Relaxed structures from a DFT study of ZrCp(NMe2)3 adsorbed on bare anatase TiO2(101)

They can include metastable forms and reference structures, such as a clean host or a free molecule. Learned potentials proposed many of the starting structures, and made any amorphous part.

A slab (C11H23N3O160Ti80Zr), relaxed in r2SCAN+rVV10 with the first 60 atoms held:
278
Lattice="15.2732 0 0 -6.3596 12.6643 0 0 0 37" pbc="T T F"
O 1.022 1.132 5
O 8.659 1.132 5
O -1.777 3.665 5
O 5.859 3.665 5
O 3.06 6.198 5
O 10.697 6.198 5
O 0.261 8.731 5
O 7.897 8.731 5
O -2.538 11.264 5
O 5.098 11.264 5
O 3.832 1.424 5.66
O 11.469 1.424 5.66
O 1.033 3.957 5.66
O 8.669 3.957 5.66
O -1.767 6.49 5.66
O 5.87 6.49 5.66
O 3.071 9.023 5.66
O 10.707 9.023 5.66
O 0.272 11.556 5.66
O 7.908 11.556 5.66
Ti 2.092 2.314 5.878
Ti 9.729 2.314 5.878
Ti -0.707 4.847 5.878
Ti 6.929 4.847 5.878
Ti -3.506 7.38 5.878
Ti 4.13 7.38 5.878
Ti 1.331 9.913 5.878
Ti 8.968 9.913 5.878
Ti -1.468 12.445 5.878
Ti 6.168 12.445 5.878
Ti 0.23 0.257 6.408
Ti 7.866 0.257 6.408
O 6.208 1.238 6.402
O 13.845 1.238 6.402
Ti 5.067 2.79 6.408
Ti 12.704 2.79 6.408
O 3.409 3.77 6.402
O 11.046 3.77 6.402
Ti 2.268 5.323 6.408
Ti 9.905 5.323 6.408
O 0.61 6.303 6.402
O 8.247 6.303 6.402
Ti -0.531 7.856 6.408
Ti 7.105 7.856 6.408
O -2.189 8.836 6.402
O 5.447 8.836 6.402
Ti -3.331 10.389 6.408
Ti 4.306 10.389 6.408
O -4.988 11.369 6.402
O 2.648 11.369 6.402
O 1.455 1.611 7.378
O 9.092 1.611 7.378
O -1.344 4.144 7.378
O 6.293 4.144 7.378
O 3.494 6.676 7.378
O 11.13 6.676 7.378
O 0.694 9.209 7.378
O 8.331 9.209 7.378
O -2.105 11.742 7.378
O 5.532 11.742 7.378
O 12.419 2.477 8.444
O 9.621 5.008 8.441
O -0.813 7.542 8.448
O 6.823 7.539 8.445
O 4.017 10.072 8.448
O 8.861 12.609 8.445
O 4.775 2.466 8.464
O 1.986 5.002 8.451
O -3.612 10.076 8.455
O 1.215 12.597 8.461
Ti 1.125 1.24 9.318
Ti 8.732 1.221 9.316
Ti 5.939 3.749 9.318
Ti -1.678 3.77 9.318
Ti 3.159 6.301 9.323
Ti 10.792 6.306 9.316
Ti 0.363 8.84 9.32
Ti 7.993 8.837 9.319
Ti -2.439 11.37 9.324
Ti 5.188 11.373 9.321
O 2.784 0.266 9.388
O 10.411 0.264 9.388
O -0.011 2.801 9.384
O 7.613 2.792 9.385
O 4.819 5.324 9.39
O 12.462 5.336 9.381
O 2.026 7.866 9.382
O 9.663 7.871 9.386
O -0.776 10.396 9.389
O 6.86 10.399 9.38
O 5.188 0.109 9.941
O 12.823 0.116 9.911
O 2.391 2.642 9.946
O 10.024 2.645 9.912
O -0.405 5.179 9.922
O 7.228 5.175 9.911
O -3.206 7.715 9.924
O 4.432 7.708 9.921
O 1.629 10.241 9.943
O 9.268 10.247 9.918
Ti 4.039 1.65 10.036
Ti 11.671 1.668 9.977
Ti 1.248 4.199 9.99
Ti 8.881 4.191 9.975
Ti -1.554 6.729 9.98
Ti 6.093 6.717 9.982
Ti -4.351 9.266 9.992
Ti 3.293 9.256 9.988
Ti 0.477 11.781 10.035
Ti 8.116 11.795 9.975
O 0.411 0.448 10.843
O 12.878 2.984 10.838
O 2.439 5.52 10.847
O 10.074 5.519 10.832
O 7.277 8.05 10.84
O -0.352 8.053 10.846
O 4.48 10.581 10.844
O 8.025 0.449 10.855
O 5.24 2.969 10.858
O -3.148 10.593 10.859
O 11.404 1.351 11.939
O 8.6 3.887 11.937
O -1.827 6.419 11.94
O 5.81 6.411 11.947
O 7.84 11.486 11.932
O 3.761 1.317 12.006
O 0.964 3.887 11.959
O 3.01 8.942 11.957
O 10.647 8.964 11.951
O 0.175 11.475 12
Ti 0.136 0.146 12.787
Ti 7.725 0.113 12.807
Ti 4.937 2.637 12.813
Ti 12.597 2.67 12.797
Ti 2.173 5.196 12.814
Ti 9.793 5.212 12.794
Ti -0.624 7.747 12.793
Ti 6.993 7.74 12.803
Ti -3.417 10.287 12.819
Ti 4.185 10.28 12.812
O 6.6 1.674 12.908
O 14.254 1.692 12.865
O 3.821 4.218 12.861
O 11.456 4.226 12.85
O 1.019 6.747 12.886
O 8.653 6.763 12.864
O -1.772 9.295 12.897
O 5.845 9.286 12.867
O -4.577 11.822 12.91
O 3.047 11.822 12.857
O 1.377 1.531 13.429
O 9.018 1.539 13.383
O -1.414 4.068 13.41
O 6.225 4.061 13.406
Ti -2.556 5.629 13.446
O 3.43 6.594 13.41
O 11.059 6.607 13.391
O 0.63 9.122 13.427
O 8.259 9.139 13.392
Ti 7.113 10.697 13.44
O 5.452 11.67 13.4
Ti 10.666 0.574 13.456
Ti 0.249 3.099 13.476
Ti 7.889 3.095 13.459
Ti 5.105 5.609 13.466
Ti 2.302 8.15 13.478
Ti 9.926 8.171 13.455
O -2.186 11.653 13.542
Ti 3.025 0.552 13.621
Ti -0.513 10.661 13.619
O 11.847 1.867 14.334
O 9.068 4.413 14.325
O -1.378 6.929 14.335
O 6.26 6.928 14.344
O -4.158 9.448 14.347
O 8.287 11.998 14.322
O 4.199 1.899 14.377
O 1.462 4.363 14.361
O 3.442 9.485 14.36
O 0.709 11.972 14.373
O 10.325 0.202 15.402
O -0.087 2.731 15.417
O 7.607 2.754 15.405
O 4.755 5.253 15.411
O 12.383 5.271 15.387
O 1.981 7.783 15.417
O 9.6 7.812 15.408
O 6.797 10.321 15.38
O -0.749 10.285 15.546
O 2.674 0.285 15.567
O 5.695 0.666 16.2
O 13.219 0.574 16.348
Ti -1.61 6.611 16.323
O 9.74 10.75 16.338
Ti 8.016 11.716 16.312
Ti 3.985 1.494 16.383
Ti 11.554 1.561 16.363
O 10.441 3.12 16.371
Ti 1.167 4.044 16.393
Ti 8.788 4.112 16.372
O 0.014 5.617 16.361
O 7.644 5.662 16.378
Ti 5.967 6.629 16.376
O -2.763 8.225 16.409
O 4.838 8.175 16.387
Ti -4.447 9.16 16.362
Ti 3.168 9.16 16.397
Ti 0.334 11.71 16.374
O 2.796 3.048 16.522
O 2.003 10.687 16.518
Ti -0.754 2.038 16.904
Ti 6.958 2.045 16.892
Ti 4.141 4.536 16.912
Ti 11.757 4.578 16.89
Ti 1.348 7.056 16.901
Ti 8.948 7.107 16.898
Ti 6.16 9.639 16.884
Ti 3.342 12.164 16.907
O 0.3 0.4 17.127
O 5.216 2.935 17.117
O 12.795 2.915 17.132
O 2.385 5.423 17.133
O 10.031 5.48 17.126
O -0.386 7.952 17.105
O 7.213 7.996 17.131
O 4.422 10.523 17.114
O 7.987 0.408 17.154
Ti -1.512 9.553 17.173
Ti -4.345 12.112 17.185
O -3.261 10.474 17.385
O -2.409 5.734 17.75
O 7.239 10.829 17.741
O 10.782 0.678 17.781
O 0.316 3.21 17.801
O 8.012 3.253 17.782
O 5.184 5.742 17.789
O 2.407 8.237 17.8
O 10.012 8.305 17.778
O -0.655 11.201 17.826
O 3.591 0.468 17.854
H 9.414 10.604 18.629
H 5.627 1.86 18.953
H 1.972 1.586 19.229
H -2.082 7.37 19.192
H -3.408 8.54 19.317
N -1.468 9.397 19.273
H 0.625 9.721 19.264
N -4.506 12.14 19.254
H 0.135 8.031 19.449
H 1.003 12.493 19.421
C -5.494 11.074 19.541
H 0.362 0.947 19.562
C -2.394 8.313 19.646
Zr -2.196 11.658 19.587
C 1.43 0.796 19.747
C -0.111 9.062 19.723
C 5.63 1.156 19.768
C 6.524 0.115 20.033
H -5.044 10.28 20.137
H 8.902 11.474 20.051
H -2.417 8.161 20.725
H 1.601 0.914 20.82
C 4.654 1.183 20.801
H -0.005 9.13 20.809
H 3.847 1.894 20.891
C -0.253 12.142 21.227
N -3.097 10.748 21.335
H -4.869 11.893 21.639
C 4.984 0.175 21.722
H 0.241 11.311 21.705
H -1.387 9.578 21.789
C -4.163 11.273 22.169
C -2.279 9.979 22.252
H -4.731 10.452 22.631
H -1.899 12.63 22.64
H -2.848 9.134 22.669
H -3.765 11.874 23.008
H -1.952 10.582 23.118

A slab (C11H23N3O160Ti80Zr), relaxed in r2SCAN+rVV10 with the first 60 atoms held:
278
Lattice="15.2732 0 0 -6.3596 12.6643 0 0 0 37" pbc="T T F"
O 1.022 1.132 5
O 8.659 1.132 5
O -1.777 3.665 5
O 5.859 3.665 5
O 3.06 6.198 5
O 10.697 6.198 5
O 0.261 8.731 5
O 7.897 8.731 5
O -2.538 11.264 5
O 5.098 11.264 5
O 3.832 1.424 5.66
O 11.469 1.424 5.66
O 1.033 3.957 5.66
O 8.669 3.957 5.66
O -1.767 6.49 5.66
O 5.87 6.49 5.66
O 3.071 9.023 5.66
O 10.707 9.023 5.66
O 0.272 11.556 5.66
O 7.908 11.556 5.66
Ti 2.092 2.314 5.878
Ti 9.729 2.314 5.878
Ti -0.707 4.847 5.878
Ti 6.929 4.847 5.878
Ti -3.506 7.38 5.878
Ti 4.13 7.38 5.878
Ti 1.331 9.913 5.878
Ti 8.968 9.913 5.878
Ti -1.468 12.445 5.878
Ti 6.168 12.445 5.878
Ti 0.23 0.257 6.408
Ti 7.866 0.257 6.408
O 6.208 1.238 6.402
O 13.845 1.238 6.402
Ti 5.067 2.79 6.408
Ti 12.704 2.79 6.408
O 3.409 3.77 6.402
O 11.046 3.77 6.402
Ti 2.268 5.323 6.408
Ti 9.905 5.323 6.408
O 0.61 6.303 6.402
O 8.247 6.303 6.402
Ti -0.531 7.856 6.408
Ti 7.105 7.856 6.408
O -2.189 8.836 6.402
O 5.447 8.836 6.402
Ti -3.331 10.389 6.408
Ti 4.306 10.389 6.408
O -4.988 11.369 6.402
O 2.648 11.369 6.402
O 1.455 1.611 7.378
O 9.092 1.611 7.378
O -1.344 4.144 7.378
O 6.293 4.144 7.378
O 3.494 6.676 7.378
O 11.13 6.676 7.378
O 0.694 9.209 7.378
O 8.331 9.209 7.378
O -2.105 11.742 7.378
O 5.532 11.742 7.378
O 4.785 2.469 8.447
O 12.418 2.475 8.445
O 1.984 5.006 8.446
O 9.62 5.005 8.445
O 6.82 7.54 8.448
O 4.018 10.072 8.449
O 8.859 12.605 8.445
O -0.813 7.542 8.451
O -3.614 10.074 8.451
O 1.216 12.598 8.469
Ti 1.12 1.236 9.32
Ti 8.73 1.213 9.32
Ti -1.683 3.767 9.319
Ti 5.957 3.768 9.32
Ti 3.157 6.304 9.32
Ti 10.788 6.303 9.32
Ti 0.357 8.841 9.32
Ti 7.992 8.837 9.321
Ti -2.436 11.365 9.323
Ti 5.19 11.371 9.321
O 2.786 0.264 9.384
O 10.413 0.263 9.387
O -0.015 2.798 9.381
O 7.617 2.792 9.388
O 4.821 5.332 9.384
O 12.459 5.334 9.385
O 2.022 7.866 9.384
O 9.659 7.866 9.386
O -0.775 10.397 9.392
O 6.859 10.397 9.384
O 5.191 0.107 9.941
O 12.824 0.113 9.917
O 2.393 2.643 9.922
O 10.026 2.644 9.918
O -0.407 5.179 9.919
O 7.229 5.175 9.916
O -3.208 7.711 9.921
O 4.429 7.71 9.928
O 1.628 10.243 9.937
O 9.267 10.245 9.921
Ti 4.046 1.659 9.983
Ti 11.672 1.665 9.982
Ti 1.246 4.195 9.98
Ti 8.889 4.185 9.982
Ti -1.555 6.726 9.984
Ti 6.088 6.723 9.985
Ti -4.351 9.262 9.988
Ti 3.286 9.26 9.987
Ti 8.118 11.795 9.98
Ti 0.48 11.783 10.055
O 0.403 0.45 10.841
O 5.237 2.983 10.845
O 12.876 2.981 10.839
O 2.44 5.515 10.842
O 10.072 5.514 10.84
O 7.278 8.048 10.844
O 4.477 10.581 10.846
O 8.033 0.445 10.865
O -0.362 8.062 10.852
O -3.143 10.574 10.851
O 3.767 1.338 11.947
O 11.397 1.347 11.945
O 0.964 3.878 11.944
O 8.594 3.88 11.949
O -1.83 6.418 11.941
O 5.808 6.406 11.949
O 7.839 11.478 11.944
O 2.991 8.953 11.954
O 10.643 8.951 11.952
O 0.198 11.459 12.021
Ti 0.121 0.135 12.803
Ti 7.716 0.096 12.829
Ti 4.962 2.665 12.803
Ti 12.591 2.66 12.803
Ti 2.16 5.2 12.802
Ti 9.783 5.199 12.805
Ti 6.99 7.735 12.807
Ti -0.636 7.752 12.797
Ti -3.424 10.264 12.811
Ti 4.19 10.274 12.81
O 6.607 1.677 12.881
O 14.248 1.682 12.865
O 3.807 4.21 12.878
O 11.444 4.214 12.857
O 8.645 6.75 12.874
O 1.014 6.759 12.87
O -1.78 9.283 12.922
O 5.846 9.281 12.872
O -4.578 11.813 12.863
O 3.04 11.813 12.885
O 1.382 1.529 13.407
O 9.017 1.534 13.41
O -1.42 4.062 13.399
O 6.216 4.058 13.406
Ti -2.562 5.617 13.445
O 3.426 6.595 13.387
O 11.053 6.597 13.386
O 8.256 9.129 13.407
O 5.454 11.664 13.4
Ti 3.046 0.553 13.461
Ti 10.665 0.567 13.467
Ti 0.247 3.095 13.464
Ti 7.893 3.078 13.472
Ti 5.089 5.619 13.471
Ti 2.29 8.154 13.473
Ti 9.921 8.16 13.465
O 0.613 9.123 13.483
Ti 7.117 10.694 13.461
O -2.175 11.651 13.454
Ti -0.529 10.67 13.672
O 4.226 1.846 14.344
O 11.854 1.862 14.341
O 1.412 4.394 14.34
O 9.058 4.386 14.347
O -1.394 6.92 14.334
O 6.254 6.921 14.347
O 8.292 11.99 14.339
O -4.171 9.448 14.353
O 3.458 9.462 14.352
O 0.661 12.012 14.411
O 2.707 0.174 15.394
O 10.349 0.194 15.404
O -0.093 2.717 15.41
O 7.54 2.727 15.419
O 4.744 5.253 15.416
O 12.37 5.263 15.385
O 2.021 7.738 15.406
O 9.606 7.776 15.407
O 6.786 10.317 15.405
O -0.831 10.358 15.593
Ti -1.64 6.635 16.31
O 5.579 0.557 16.449
O 13.224 0.562 16.384
Ti 11.563 1.548 16.377
Ti 3.932 1.551 16.355
O 2.796 3.102 16.355
O 10.428 3.099 16.391
Ti 1.136 4.066 16.38
Ti 8.772 4.073 16.389
O -0.005 5.615 16.384
O 7.633 5.625 16.389
Ti 5.971 6.604 16.384
O 4.831 8.152 16.402
Ti 3.175 9.143 16.376
Ti -4.461 9.155 16.374
O 2.02 10.684 16.415
O 9.669 10.7 16.363
Ti 0.34 11.647 16.441
Ti 7.998 11.677 16.374
O -2.792 8.197 16.473
Ti -0.737 2.021 16.907
Ti 6.914 2.009 16.914
Ti 4.111 4.546 16.915
Ti 11.759 4.569 16.896
Ti 1.327 7.065 16.888
Ti 8.949 7.083 16.9
Ti 6.148 9.611 16.901
Ti -4.311 12.162 16.888
Ti 3.337 12.151 16.9
O -0.381 7.99 16.97
O 0.319 0.371 17.134
O 7.983 0.394 17.119
O 5.158 2.904 17.148
O 12.806 2.915 17.126
O 10.011 5.446 17.143
O 7.209 7.97 17.125
O 4.416 10.503 17.107
O 2.369 5.421 17.157
O -3.255 10.525 17.227
Ti -1.545 9.554 17.29
O 3.09 0.715 17.757
O 10.78 0.666 17.783
O 0.346 3.189 17.791
O 7.976 3.198 17.801
O -2.436 5.748 17.752
O 5.184 5.727 17.796
O 2.361 8.27 17.791
O 9.985 8.292 17.78
O 7.218 10.794 17.785
O -0.368 10.889 18.001
H 2.74 11.337 18.884
H -0.892 6.931 19.145
H -3.216 7.647 19.168
N -1.541 8.955 19.338
H 4.665 1.121 19.535
H 0.41 8.116 19.454
H -3.623 9.329 19.532
H -3.447 11.762 19.507
H 8.86 0.881 19.623
H 1.783 10.029 19.558
C -0.624 7.848 19.682
C -2.902 8.536 19.723
C 2.214 11.011 19.799
N 1.236 11.97 20.224
C 4.497 0.419 20.336
C -2.792 12.021 20.319
Zr -0.531 10.929 20.367
C 8.202 0.598 20.454
H 3.012 10.843 20.536
H 7.446 1.376 20.552
H -0.676 7.623 20.747
H -2.944 8.282 20.789
H 8.816 0.6 21.368
C 5.159 0.382 21.588
C -2.711 11.341 21.557
H -3.299 10.482 21.844
H 5.929 1.057 21.925
N 0.167 9.786 21.977
H -1.672 8.775 22.23
H 1.989 10.792 22.314
C -1.734 11.982 22.344
C -0.736 8.964 22.755
C 1.326 10.08 22.796
H -0.289 7.987 22.992
H 1.898 9.168 23.022
H -1.425 11.697 23.338
H -0.988 9.438 23.719
H 1.026 10.513 23.766

A slab (C11H23N3O160Ti80Zr), relaxed in r2SCAN+rVV10 with the first 60 atoms held:
278
Lattice="15.2732 0 0 -6.3596 12.6643 0 0 0 37" pbc="T T F"
O 1.022 1.132 5
O 8.659 1.132 5
O -1.777 3.665 5
O 5.859 3.665 5
O 3.06 6.198 5
O 10.697 6.198 5
O 0.261 8.731 5
O 7.897 8.731 5
O -2.538 11.264 5
O 5.098 11.264 5
O 3.832 1.424 5.66
O 11.469 1.424 5.66
O 1.033 3.957 5.66
O 8.669 3.957 5.66
O -1.767 6.49 5.66
O 5.87 6.49 5.66
O 3.071 9.023 5.66
O 10.707 9.023 5.66
O 0.272 11.556 5.66
O 7.908 11.556 5.66
Ti 2.092 2.314 5.878
Ti 9.729 2.314 5.878
Ti -0.707 4.847 5.878
Ti 6.929 4.847 5.878
Ti -3.506 7.38 5.878
Ti 4.13 7.38 5.878
Ti 1.331 9.913 5.878
Ti 8.968 9.913 5.878
Ti -1.468 12.445 5.878
Ti 6.168 12.445 5.878
Ti 0.23 0.257 6.408
Ti 7.866 0.257 6.408
O 6.208 1.238 6.402
O 13.845 1.238 6.402
Ti 5.067 2.79 6.408
Ti 12.704 2.79 6.408
O 3.409 3.77 6.402
O 11.046 3.77 6.402
Ti 2.268 5.323 6.408
Ti 9.905 5.323 6.408
O 0.61 6.303 6.402
O 8.247 6.303 6.402
Ti -0.531 7.856 6.408
Ti 7.105 7.856 6.408
O -2.189 8.836 6.402
O 5.447 8.836 6.402
Ti -3.331 10.389 6.408
Ti 4.306 10.389 6.408
O -4.988 11.369 6.402
O 2.648 11.369 6.402
O 1.455 1.611 7.378
O 9.092 1.611 7.378
O -1.344 4.144 7.378
O 6.293 4.144 7.378
O 3.494 6.676 7.378
O 11.13 6.676 7.378
O 0.694 9.209 7.378
O 8.331 9.209 7.378
O -2.105 11.742 7.378
O 5.532 11.742 7.378
O 4.785 2.472 8.448
O 12.419 2.474 8.445
O 1.987 5.008 8.449
O 9.62 5.006 8.446
O -0.814 7.542 8.45
O 6.819 7.539 8.449
O -3.615 10.075 8.448
O 8.858 12.607 8.445
O 4.015 10.068 8.463
O 1.22 12.597 8.461
Ti 1.119 1.237 9.319
Ti 8.74 1.218 9.315
Ti -1.684 3.77 9.319
Ti 5.959 3.769 9.32
Ti 3.16 6.306 9.319
Ti 10.791 6.305 9.32
Ti 0.362 8.838 9.32
Ti 7.989 8.839 9.321
Ti -2.439 11.37 9.319
Ti 5.175 11.353 9.318
O 2.786 0.268 9.381
O 10.413 0.259 9.39
O -0.013 2.802 9.384
O 7.62 2.794 9.386
O 4.824 5.332 9.384
O 12.461 5.335 9.384
O 2.024 7.865 9.387
O 9.659 7.867 9.386
O -0.776 10.396 9.388
O 6.854 10.396 9.386
O 5.191 0.11 9.931
O 12.823 0.113 9.917
O 2.393 2.646 9.924
O 10.028 2.642 9.915
O -0.407 5.18 9.921
O 7.23 5.175 9.926
O -3.207 7.713 9.921
O 4.429 7.71 9.934
O 1.628 10.239 9.944
O 9.264 10.246 9.916
Ti 4.046 1.663 9.985
Ti 11.68 1.658 9.982
Ti 1.246 4.197 9.983
Ti 8.892 4.184 9.983
Ti -1.553 6.73 9.985
Ti 6.089 6.724 9.988
Ti 3.279 9.249 10.034
Ti -4.355 9.264 9.983
Ti 0.476 11.781 10.032
Ti 8.112 11.799 9.98
O 0.404 0.449 10.839
O 5.241 2.983 10.844
O 12.873 2.983 10.839
O 2.443 5.527 10.847
O 10.08 5.513 10.84
O 7.276 8.05 10.845
O -0.351 8.053 10.849
O -3.15 10.584 10.845
O 8.035 0.447 10.856
O 4.475 10.577 10.858
O 11.398 1.351 11.949
O 0.974 3.888 11.942
O 8.606 3.878 11.949
O -1.825 6.423 11.947
O 10.642 8.957 11.943
O 7.84 11.483 11.945
O 3.772 1.341 11.95
O 5.794 6.419 11.955
O 2.992 8.934 11.997
O 0.195 11.466 11.99
Ti 0.126 0.136 12.801
Ti 7.739 0.113 12.799
Ti 4.967 2.672 12.805
Ti 12.592 2.669 12.804
Ti 2.172 5.218 12.798
Ti 9.794 5.206 12.803
Ti -0.624 7.749 12.801
Ti 6.991 7.744 12.809
Ti 4.169 10.248 12.809
Ti -3.425 10.277 12.8
O 6.614 1.682 12.882
O 14.253 1.69 12.857
O 3.82 4.228 12.868
O 11.453 4.223 12.869
O 1.02 6.757 12.895
O 8.652 6.756 12.863
O -1.777 9.289 12.886
O 5.844 9.285 12.883
O -4.576 11.822 12.868
O 3.047 11.813 12.885
O 1.386 1.535 13.404
O 9.021 1.53 13.413
Ti 0.246 3.096 13.45
O -1.414 4.071 13.389
O 6.227 4.064 13.406
O 11.061 6.603 13.391
O 8.256 9.136 13.4
O 5.457 11.667 13.406
Ti 3.052 0.57 13.473
Ti 10.684 0.559 13.472
Ti 7.902 3.082 13.473
Ti -2.55 5.632 13.456
Ti 5.1 5.622 13.48
O 3.419 6.595 13.462
Ti 9.918 8.164 13.454
O 0.62 9.125 13.463
Ti 7.111 10.705 13.465
O -2.177 11.659 13.451
Ti 2.273 8.139 13.606
Ti -0.53 10.669 13.598
O 4.219 1.873 14.342
O 11.864 1.862 14.345
O 1.423 4.397 14.337
O 9.068 4.397 14.344
O -1.374 6.936 14.346
O 6.273 6.924 14.35
O -4.166 9.457 14.339
O 8.297 12.002 14.338
O 3.464 9.471 14.378
O 0.672 11.995 14.367
O 2.718 0.208 15.42
O 10.362 0.199 15.421
O -0.093 2.739 15.386
O 7.558 2.746 15.42
O 4.783 5.247 15.426
O 12.413 5.273 15.396
O 9.607 7.79 15.389
O 6.804 10.334 15.411
O 1.944 7.811 15.532
O -0.824 10.309 15.518
Ti 1.163 4.113 16.328
Ti -1.624 6.656 16.345
Ti -4.424 9.163 16.343
Ti 0.379 11.7 16.348
O 5.614 0.613 16.353
O 13.245 0.577 16.389
Ti 3.952 1.562 16.383
Ti 11.587 1.556 16.386
O 2.817 3.117 16.364
O 10.452 3.114 16.389
Ti 8.787 4.093 16.385
O 7.646 5.64 16.393
O 0.025 5.673 16.413
Ti 5.987 6.626 16.388
O -2.756 8.211 16.418
O 4.865 8.179 16.376
Ti 3.185 9.14 16.376
O 9.695 10.717 16.36
Ti 8.031 11.685 16.375
O 2.043 10.705 16.453
Ti -0.709 2.038 16.888
Ti 6.931 2.033 16.917
Ti 4.137 4.554 16.923
Ti 11.768 4.574 16.887
Ti 8.964 7.103 16.888
Ti 6.163 9.634 16.906
Ti -4.282 12.173 16.914
Ti 3.365 12.161 16.917
O 0.345 0.389 17.139
O 7.993 0.412 17.131
O 12.829 2.93 17.137
O 10.029 5.462 17.128
O 7.226 7.985 17.138
O 4.443 10.53 17.137
O 5.178 2.92 17.177
O 2.392 5.434 17.154
Ti 1.332 7.091 17.195
Ti -1.474 9.647 17.191
O -3.236 10.529 17.189
O -0.405 7.997 17.253
O 3.163 0.684 17.8
O 10.795 0.685 17.801
O 0.389 3.199 17.755
O 8.001 3.224 17.799
O -2.454 5.774 17.765
O 5.184 5.762 17.806
O 10.018 8.298 17.758
O 7.252 10.807 17.789
O -0.408 10.987 17.823
O 2.529 8.301 17.861
H 0.005 4.983 18.775
H 1.248 10.017 18.821
H -2.838 7.596 19.155
H -3.747 9.101 19.21
H 2.878 10.388 19.355
N 1.002 6.74 19.494
N -1.666 9.331 19.539
H -2.566 11.266 19.478
H 2.539 5.279 19.57
C -0.034 5.694 19.597
H -1.036 6.136 19.557
C 1.819 10.48 19.631
H 3.086 6.952 19.747
C -2.917 8.559 19.663
H 1.531 11.541 19.65
C 2.294 6.251 20.008
C -1.89 10.678 20.107
H -0.954 11.234 20.17
H 0.056 5.115 20.52
Zr 0.109 8.45 20.563
H -3.197 8.38 20.706
N 1.556 9.835 20.901
H 2.277 6.124 21.096
H -2.336 10.618 21.106
H 3.411 10.39 21.707
H -2.034 6.454 21.819
C 2.341 10.465 21.938
H 2.103 11.535 22.01
C -1.278 7.114 22.216
H 0.517 5.806 22.359
C 0.066 6.775 22.489
H -2.374 9.029 22.491
C -1.455 8.472 22.564
H 2.174 10.013 22.912
C 0.72 7.921 22.979
C -0.223 8.975 23.026
H 1.762 7.974 23.255
H -0.038 9.99 23.342
